Relaxed structures: F-43m AlP(110) on Ia-3 Dy2O3(110)

4 cells of AlP(110) on 1 of Dy2O3(110), with [1-11] along [1-1-1]; the film is strained by −3.3% and −3.3% in the plane and +2.2% along its normal. The learned potential PET-MAD placed the film on the substrate, for up to three pairs of terminations. DFT then relaxed up to 6 Å on each side of the interface, with the rest of the substrate held and the rest of the film rigid, and the same atoms of each slab alone.

The strained slab of F-43m AlP(110) alone (40 Al and 40 P atoms), relaxed in r2SCAN+rVV10:
80
Lattice="9.1537 0 0 -3.0512 8.6302 0 0 0 32" pbc="T T F"
P 2.336 0.171 6.884
P -0.716 2.328 6.884
P 5.387 4.486 6.884
P 2.335 6.643 6.884
Al 4.523 0.028 7.516
Al 1.472 2.185 7.516
Al 7.574 4.343 7.516
Al 4.523 6.501 7.516
Al 7.813 1.444 8.984
Al 4.762 3.602 8.984
Al 1.711 5.759 8.984
Al -1.34 7.917 8.984
P 5.49 1.395 9.111
P 2.439 3.552 9.111
P -0.613 5.71 9.111
P 5.49 7.867 9.111
P 2.419 0.288 11.031
P -0.632 2.446 11.031
P 5.47 4.603 11.031
P 2.419 6.761 11.031
Al 4.743 0.339 11.084
Al 1.692 2.497 11.084
Al -1.359 4.654 11.084
Al 4.743 6.812 11.084
P 5.488 1.392 13.037
Al 7.803 1.43 13.037
P 2.437 3.549 13.037
Al 4.752 3.588 13.037
P -0.615 5.707 13.037
Al 1.701 5.745 13.037
Al -1.351 7.903 13.037
P 5.488 7.864 13.037
P 2.437 0.313 15.011
Al 4.752 0.352 15.011
P -0.615 2.471 15.011
Al 1.701 2.509 15.011
P 5.488 4.628 15.011
Al -1.351 4.667 15.011
P 2.437 6.786 15.011
Al 4.752 6.824 15.011
P 5.488 1.392 16.985
Al 7.803 1.43 16.986
P 2.437 3.549 16.985
Al 4.752 3.588 16.986
P -0.615 5.707 16.985
Al 1.701 5.745 16.986
Al -1.351 7.903 16.986
P 5.488 7.864 16.985
P 2.437 0.313 18.959
Al 4.752 0.352 18.96
P -0.615 2.471 18.959
Al 1.701 2.509 18.96
P 5.488 4.628 18.959
Al -1.351 4.667 18.96
P 2.437 6.786 18.959
Al 4.752 6.824 18.96
Al 7.791 1.414 20.902
Al 4.74 3.572 20.902
Al 1.689 5.729 20.902
Al -1.363 7.887 20.902
P 5.471 1.37 20.952
P 2.42 3.528 20.952
P -0.632 5.685 20.952
P 5.471 7.843 20.952
P 2.438 0.315 22.866
P -0.613 2.473 22.866
P 5.49 4.63 22.866
P 2.438 6.788 22.866
Al 4.76 0.361 22.995
Al 1.709 2.518 22.995
Al -1.342 4.676 22.995
Al 4.76 6.833 22.995
Al 7.565 1.097 24.45
Al 4.514 3.255 24.45
Al 1.462 5.412 24.45
Al -1.589 7.57 24.45
P 5.387 1.254 25.092
P 2.336 3.412 25.092
P -0.715 5.569 25.092
P 5.387 7.727 25.092

The interface (40 Al, 40 Dy, 60 O and 40 P atoms), relaxed in r2SCAN+rVV10:
180
Lattice="9.1537 0 0 -3.0512 8.6302 0 0 0 50.4" pbc="T T F"
O 5.145 0.819 6.682
Dy 1.732 5.115 6.725
O 5.414 7.994 6.692
O 3.921 5.131 6.764
Dy 4.372 2.923 6.927
O -0.434 5.513 6.89
Dy -1.75 7.255 6.943
O 2.042 3.065 7.014
Dy 7.298 1.181 7.103
O 6.482 3.267 7.078
Dy 4.388 6.594 8.307
O -0.758 8.537 8.312
O 2.034 6.392 8.438
O -0.49 2.267 8.596
Dy -1.495 4.277 8.562
Dy 1.499 8.612 8.628
O 6.594 6.322 8.715
Dy 1.683 2.012 8.914
O 6.784 0.093 8.963
O 4.015 2.174 8.953
Dy -1.329 7.393 10.329
O 6.587 3.245 10.377
O 4.064 5.603 10.354
Dy 7.806 1.363 10.54
O -0.474 5.253 10.46
O 2.048 3.466 10.625
Dy 1.725 5.671 10.556
O 0.847 0.788 10.716
O 0.833 7.826 10.699
Dy 4.392 3.39 10.778
O 3.904 8.624 12.091
Dy 7.432 4.454 12.17
O -2.324 6.708 12.179
O 3.779 1.839 12.322
Dy 1.526 2.158 12.41
Dy 4.577 6.473 12.41
O -0.727 2.476 12.499
O 2.324 6.237 12.642
O 5.25 4.321 12.73
Dy 1.722 8.491 12.651
Dy 7.825 0.94 14.038
O 2.199 3.51 14.114
O -0.852 5.114 14.124
O 0.997 0.856 14.202
Dy 4.38 2.958 14.279
Dy -1.722 7.273 14.279
O 5.628 1.086 14.444
O 5.106 7.374 14.433
O 0.475 7.698 14.355
Dy 1.329 5.533 14.52
O 5.375 4.233 15.828
O 8.157 2.112 15.916
Dy 1.329 2.297 15.907
Dy 4.577 0 16.147
Dy -1.526 4.315 16.147
O 2.577 6.612 16.059
O 3.526 2.018 16.236
Dy 4.774 6.334 16.388
O -2.054 6.518 16.379
O 0.727 4.397 16.467
Dy 4.774 3.097 17.775
O 5.628 0.932 17.939
O 0.997 1.256 17.861
O 0.475 7.545 17.851
Dy 7.825 1.357 18.016
Dy 1.722 5.672 18.016
O 5.106 7.774 18.093
O 6.955 3.516 18.17
O 3.904 5.12 18.181
Dy -1.722 7.691 18.257
O 0.827 4.285 19.542
Dy 4.387 0.138 19.656
O 3.791 2.391 19.677
O 6.828 6.16 19.808
Dy 1.523 2.136 19.903
Dy 4.584 6.476 19.885
O 2.342 6.792 19.922
O 8.394 1.897 20.13
Dy -1.331 4.173 20.117
O -0.865 8.608 20.162
Dy 1.75 5.253 21.465
O 5.271 0.854 21.632
O 4.108 5.152 21.647
O 5.249 7.801 21.691
Dy 4.373 2.949 21.792
Dy -1.713 7.301 21.776
O 2.139 3.076 21.886
O 6.575 3.433 21.892
O -0.477 5.442 21.907
Dy 7.467 1.231 22.061
O 2.373 0.139 22.958
O 2.183 6.645 22.997
O -0.32 2.497 23.197
Dy 4.313 6.592 23.373
Dy -1.463 4.295 23.515
Dy 1.455 8.543 23.549
Dy 1.702 1.958 23.757
O 6.58 6.277 24.006
O 6.769 0.055 24.077
O 3.964 2.155 24.051
P 3.475 4.94 25.614
Al -2.04 6.973 25.584
Al 7.276 0.676 25.668
Al 4.361 2.8 25.666
P 6.634 2.889 25.741
P 0.295 7.016 25.681
P 0.405 0.548 25.798
Al 1.327 5.117 26.293
P 3.464 1.672 27.602
P 3.39 8.128 27.606
Al 1.145 1.514 27.75
Al 4.16 5.926 27.69
P 6.469 5.972 27.659
Al 1.056 8.065 27.683
P 0.369 3.721 27.823
Al 7.186 3.782 27.783
Al 7.176 0.482 29.644
P 0.353 0.542 29.721
Al 4.143 2.655 29.66
P 6.461 2.692 29.718
Al 1.124 4.851 29.744
P 3.438 4.878 29.677
Al -1.969 6.977 29.672
P 0.359 7.043 29.687
Al 1.099 1.592 31.672
P 3.415 1.631 31.671
Al 7.201 3.75 31.672
P 0.363 3.788 31.671
Al 4.15 5.908 31.672
P 6.466 5.946 31.671
Al 1.099 8.065 31.672
P 3.415 8.103 31.671
Al 7.201 0.514 33.646
P 0.363 0.552 33.645
Al 4.15 2.671 33.646
P 6.466 2.709 33.645
Al 1.099 4.829 33.646
P 3.415 4.867 33.645
Al -1.952 6.986 33.646
P 0.363 7.024 33.645
Al 1.099 1.592 35.62
P 3.415 1.631 35.62
Al 7.201 3.75 35.62
P 0.363 3.788 35.62
Al 4.15 5.908 35.62
P 6.466 5.946 35.62
Al 1.099 8.065 35.62
P 3.415 8.103 35.62
Al 7.201 0.514 37.594
P 0.363 0.552 37.594
Al 4.15 2.671 37.594
P 6.466 2.709 37.594
Al 1.099 4.829 37.594
P 3.415 4.867 37.594
Al -1.952 6.986 37.594
P 0.363 7.024 37.594
Al 1.11 1.609 39.536
Al 7.213 3.767 39.536
Al 4.161 5.924 39.536
Al 1.11 8.082 39.536
P 3.429 1.654 39.587
P 0.378 3.811 39.587
P 6.481 5.969 39.587
P 3.429 8.127 39.587
P 0.362 0.549 41.501
P 6.464 2.707 41.501
P 3.413 4.864 41.501
P 0.362 7.022 41.501
Al 7.196 0.503 41.629
Al 4.144 2.66 41.629
Al 1.093 4.818 41.629
Al -1.958 6.976 41.629
Al 1.333 1.928 43.084
Al 7.436 4.086 43.084
Al 4.385 6.243 43.084
Al 1.334 8.401 43.084
P 3.511 1.771 43.727
P 0.46 3.929 43.727
P 6.562 6.086 43.727
P 3.511 8.244 43.727
